Ba2CaTa2O8 (R-3m)

This crystal was built from Ba3Ta2O8 (R-3m; itself a constructed crystal) by replacing 33.3% of the Ba by Ca in an ordered pattern.

How was it computed?
The geometry is from r2SCAN (our DFT code, 500 eV cutoff) under symmetry constraints. Single-point runs followed with the hybrid HSE06 (our DFT code). Values from PBEsol (our DFT code) follow a separate relaxation.

Computing times, on virtual CPUs of a shared Intel Xeon server
Method | k-points | One run
r2SCAN (our DFT code) | 5×5×5 | 86 s on 1 CPU
PBEsol (our DFT code) | 5×5×5 | 52 s on 1 CPU
MS-B86bl (VASP) | 5×5×5 | not given
r2SCAN+D3(BJ) (our DFT code) | 5×5×5 | 49 s on 1 CPU
DD-RSH-CAM (our DFT code) | 3×3×3 | 2.5 min on 1 CPU
HSE06 (our DFT code) | 3×3×3 | 95 s on 1 CPU
One run is the wall time to compute the 13-atom cell from scratch, at fixed geometry with those k-points, plus any analysis of its bands, orbitals and charges, which differs between methods. One run of DD-RSH-CAM (our DFT code) leaves out the run for its permittivity. Semilocal runs correct the energies, forces and stresses of HSE06 (our DFT code) for a coarse k-mesh, and a single run's time leaves them out.

A machine-learned potential finds that this structure, once disturbed, distorts and gains at least 49 meV per atom. The HSE06 k-mesh is coarse, which can put its gap about 0.05 eV off.

What does the calculation predict?
Property | r2SCAN | HSE06 | PBEsol
Band gap (eV) | 4.89 | 5.76 | 4.20
Formation energy (eV/atom) | −3.163 | n/a | −2.955
Volume per atom (Å³) | 16.70 | n/a | 16.36
Harmonic-mean electron mass (m_e) | 0.457 | 0.440 | 0.438

In r2SCAN the valence edge is mainly O p. The hybrid DD-RSH-CAM in our DFT code disagrees on the band gap, giving 7.38 eV.

What is known of its stability?
At 0 K, r2SCAN finds it unstable, with imaginary vibration at the zone centre (down to 60i cm⁻¹).

Where are the atoms?
The crystal is trigonal (R-3m). Its primitive cell in fractional coordinates:
a, b, c = 6.023, 6.023, 7.736 Å; α, β, γ = 90°, 112.91°, 120°
O 0.6234 0.3117 0.9351
O 0.3766 0.6883 0.0649
O 0.977 0.7431 0.72
O 0.023 0.2569 0.28
O 0.977 0.2339 0.72
O 0.023 0.7661 0.28
O 0.4861 0.7431 0.72
O 0.5139 0.2569 0.28
Ca 0 0 0
Ba 0.3875 0.1938 0.5812
Ba 0.6125 0.8062 0.4188
Ta 0.798 0.399 0.197
Ta 0.202 0.601 0.803